Relaxed structures: monolayer WSSe (Se side down) on Tl(0001)

The learned potential PET-MAD placed the sheet on the contact. DFT then relaxed the sheet and the contact's outer planes.

The sheet on a slab of the contact (S19Se19Tl64W19), relaxed in r2SCAN+rVV10:
121
Lattice="-1.6165 -13.9993 0 11.3155 -8.3996 0 0 0 28.8795" pbc="T T F"
Tl 8.891 -20.532 7.237
Tl 6.062 -18.432 7.237
Tl 9.295 -17.032 7.237
Tl 3.233 -16.332 7.237
Tl 6.466 -14.933 7.237
Tl 0.404 -14.233 7.237
Tl 9.699 -13.533 7.237
Tl 3.637 -12.833 7.237
Tl 6.87 -11.433 7.237
Tl 0.808 -10.733 7.237
Tl 10.103 -10.033 7.237
Tl 4.041 -9.333 7.237
Tl 7.274 -7.933 7.237
Tl 1.212 -7.233 7.237
Tl 4.445 -5.833 7.237
Tl 1.616 -3.733 7.237
Tl 7.274 -16.799 9.939
Tl 4.445 -14.699 9.939
Tl 7.678 -13.299 9.939
Tl 1.617 -12.599 9.939
Tl 4.849 -11.199 9.939
Tl -1.212 -10.499 9.939
Tl 8.082 -9.8 9.939
Tl 2.021 -9.1 9.939
Tl 5.254 -7.7 9.939
Tl -0.808 -7 9.939
Tl 8.487 -6.3 9.939
Tl 2.425 -5.6 9.939
Tl 5.658 -4.2 9.939
Tl -0.404 -3.5 9.939
Tl 2.829 -2.1 9.939
Tl 0 0 9.939
Tl 8.891 -20.532 12.522
Tl 6.062 -18.432 12.522
Tl 9.295 -17.032 12.522
Tl 3.233 -16.332 12.522
Tl 6.466 -14.933 12.522
Tl 0.404 -14.233 12.522
Tl 9.699 -13.533 12.522
Tl 3.637 -12.833 12.522
Tl 6.87 -11.433 12.522
Tl 0.808 -10.733 12.522
Tl 10.103 -10.033 12.522
Tl 4.041 -9.333 12.522
Tl 7.274 -7.933 12.522
Tl 1.212 -7.233 12.522
Tl 4.445 -5.833 12.522
Tl 1.616 -3.733 12.522
Tl 1.224 -16.101 15.227
Tl 10.505 -15.401 15.184
Tl 4.437 -14.687 15.229
Tl 1.606 -12.612 15.228
Tl 8.089 -9.8 15.228
Tl 5.246 -7.71 15.227
Tl 8.477 -6.292 15.229
Tl 7.275 -16.802 15.27
Tl 7.668 -13.312 15.272
Tl 10.906 -11.902 15.271
Tl 4.855 -11.192 15.269
Tl -1.201 -10.504 15.271
Tl 2.018 -9.098 15.271
Tl 11.3 -8.398 15.269
Tl 2.417 -5.588 15.273
Tl 5.658 -4.211 15.269
Se 5.66 -18.213 18.553
Se 8.888 -18.211 18.555
Se 0.805 -15.409 18.561
Se 4.038 -15.418 18.561
Se 7.274 -15.41 18.555
Se -0.807 -12.612 18.551
Se 2.43 -12.614 18.561
Se 5.658 -12.615 18.551
Se 8.894 -12.612 18.555
Se 0.805 -9.815 18.555
Se 4.04 -9.811 18.553
Se 7.269 -9.814 18.561
Se 10.505 -9.816 18.553
Se -0.808 -7.014 18.566
Se 2.424 -7.017 18.554
Se 5.66 -7.009 18.561
Se 8.893 -7.018 18.561
Se 0.811 -4.216 18.555
Se 4.039 -4.214 18.551
W 8.892 -20.079 20.258
W 4.041 -17.284 20.259
W 7.273 -17.278 20.26
W -0.812 -14.478 20.259
W 2.425 -14.48 20.262
W 5.657 -14.48 20.259
W 8.889 -14.478 20.261
W 0.809 -11.681 20.259
W 4.044 -11.678 20.259
W 7.274 -11.682 20.258
W 10.509 -11.68 20.26
W -0.809 -8.883 20.261
W 2.423 -8.882 20.26
W 5.655 -8.879 20.261
W 8.891 -8.884 20.261
W 0.811 -6.08 20.261
W 4.04 -6.079 20.258
W 7.277 -6.079 20.261
W 2.425 -3.28 20.259
S 5.659 -18.213 21.79
S 8.889 -18.213 21.789
S 0.805 -15.412 21.79
S 4.042 -15.416 21.79
S 7.273 -15.412 21.79
S -0.808 -12.612 21.789
S 2.427 -12.612 21.79
S 5.658 -12.614 21.789
S 8.891 -12.612 21.789
S 0.808 -9.815 21.79
S 4.04 -9.813 21.79
S 7.272 -9.815 21.789
S 10.507 -9.815 21.79
S -0.808 -7.014 21.79
S 2.426 -7.015 21.789
S 5.658 -7.011 21.789
S 8.893 -7.015 21.789
S 0.81 -4.213 21.79
S 4.04 -4.214 21.789

The sheet on a slab of the contact (S19Se19Tl80W19), relaxed in r2SCAN+rVV10:
137
Lattice="-1.6165 -13.9993 0 11.3155 -8.3996 0 0 0 31.6697" pbc="T T F"
Tl 7.274 -16.799 7.382
Tl 4.445 -14.699 7.382
Tl 7.678 -13.299 7.382
Tl 1.617 -12.599 7.382
Tl 4.849 -11.199 7.382
Tl -1.212 -10.499 7.382
Tl 8.082 -9.8 7.382
Tl 2.021 -9.1 7.382
Tl 5.254 -7.7 7.382
Tl -0.808 -7 7.382
Tl 8.487 -6.3 7.382
Tl 2.425 -5.6 7.382
Tl 5.658 -4.2 7.382
Tl -0.404 -3.5 7.382
Tl 2.829 -2.1 7.382
Tl 0 0 7.382
Tl 8.891 -20.532 10.072
Tl 6.062 -18.432 10.072
Tl 9.295 -17.032 10.072
Tl 3.233 -16.332 10.072
Tl 6.466 -14.933 10.072
Tl 0.404 -14.233 10.072
Tl 9.699 -13.533 10.072
Tl 3.637 -12.833 10.072
Tl 6.87 -11.433 10.072
Tl 0.808 -10.733 10.072
Tl 10.103 -10.033 10.072
Tl 4.041 -9.333 10.072
Tl 7.274 -7.933 10.072
Tl 1.212 -7.233 10.072
Tl 4.445 -5.833 10.072
Tl 1.616 -3.733 10.072
Tl 7.274 -16.799 12.678
Tl 4.445 -14.699 12.678
Tl 7.678 -13.299 12.678
Tl 1.617 -12.599 12.678
Tl 4.849 -11.199 12.678
Tl -1.212 -10.499 12.678
Tl 8.082 -9.8 12.678
Tl 2.021 -9.1 12.678
Tl 5.254 -7.7 12.678
Tl -0.808 -7 12.678
Tl 8.487 -6.3 12.678
Tl 2.425 -5.6 12.678
Tl 5.658 -4.2 12.678
Tl -0.404 -3.5 12.678
Tl 2.829 -2.1 12.678
Tl 0 0 12.678
Tl 8.891 -20.532 15.3
Tl 6.062 -18.432 15.3
Tl 9.295 -17.032 15.3
Tl 3.233 -16.332 15.3
Tl 6.466 -14.933 15.3
Tl 0.404 -14.233 15.3
Tl 9.699 -13.533 15.3
Tl 3.637 -12.833 15.3
Tl 6.87 -11.433 15.3
Tl 0.808 -10.733 15.3
Tl 10.103 -10.033 15.3
Tl 4.041 -9.333 15.3
Tl 7.274 -7.933 15.3
Tl 1.212 -7.233 15.3
Tl 4.445 -5.833 15.3
Tl 1.616 -3.733 15.3
Tl 6.865 -20.293 17.995
Tl 7.278 -16.797 18.032
Tl 1.228 -16.098 17.994
Tl 10.506 -15.398 17.971
Tl 4.435 -14.689 17.995
Tl 7.672 -13.31 18.033
Tl 1.612 -12.614 17.994
Tl 4.861 -11.192 18.035
Tl -1.2 -10.497 18.033
Tl 8.091 -9.797 17.995
Tl 2.015 -9.097 18.032
Tl 11.305 -8.393 18.035
Tl 5.252 -7.709 17.994
Tl 2.417 -5.591 18.034
Tl 5.658 -4.215 18.034
Tl -0.404 -3.504 18.033
Se 5.658 -18.208 21.248
Se 8.886 -18.206 21.249
Se 7.272 -15.404 21.25
Se -0.809 -12.606 21.246
Se 5.656 -12.61 21.246
Se 8.891 -12.607 21.249
Se 0.803 -9.81 21.25
Se 4.038 -9.806 21.248
Se 10.503 -9.81 21.248
Se 2.422 -7.011 21.249
Se 0.809 -4.21 21.25
Se 4.037 -4.208 21.246
Se 0.804 -15.403 21.257
Se 4.036 -15.412 21.257
Se 10.505 -15.408 21.263
Se 2.428 -12.608 21.257
Se 7.267 -9.808 21.256
Se 5.658 -7.004 21.256
Se 8.891 -7.013 21.256
W 8.89 -20.073 22.954
W 4.039 -17.279 22.955
W 7.271 -17.273 22.955
W -0.815 -14.473 22.955
W 2.422 -14.475 22.959
W 5.655 -14.474 22.955
W 8.886 -14.472 22.957
W 0.806 -11.675 22.955
W 4.043 -11.672 22.955
W 7.272 -11.677 22.954
W 10.507 -11.675 22.955
W -0.811 -8.878 22.957
W 2.421 -8.876 22.955
W 5.652 -8.874 22.957
W 8.889 -8.878 22.957
W 0.809 -6.074 22.957
W 4.037 -6.074 22.954
W 7.274 -6.073 22.957
W 2.423 -3.275 22.955
S 5.657 -18.207 24.486
S 8.886 -18.208 24.485
S 0.803 -15.407 24.486
S 4.04 -15.411 24.486
S 7.27 -15.407 24.486
S 10.505 -15.408 24.486
S -0.811 -12.607 24.485
S 2.425 -12.606 24.486
S 5.656 -12.609 24.485
S 8.889 -12.606 24.485
S 0.806 -9.81 24.486
S 4.038 -9.807 24.486
S 7.27 -9.81 24.485
S 10.505 -9.81 24.486
S 2.423 -7.01 24.485
S 5.655 -7.006 24.485
S 8.891 -7.009 24.485
S 0.807 -4.208 24.486
S 4.038 -4.209 24.485
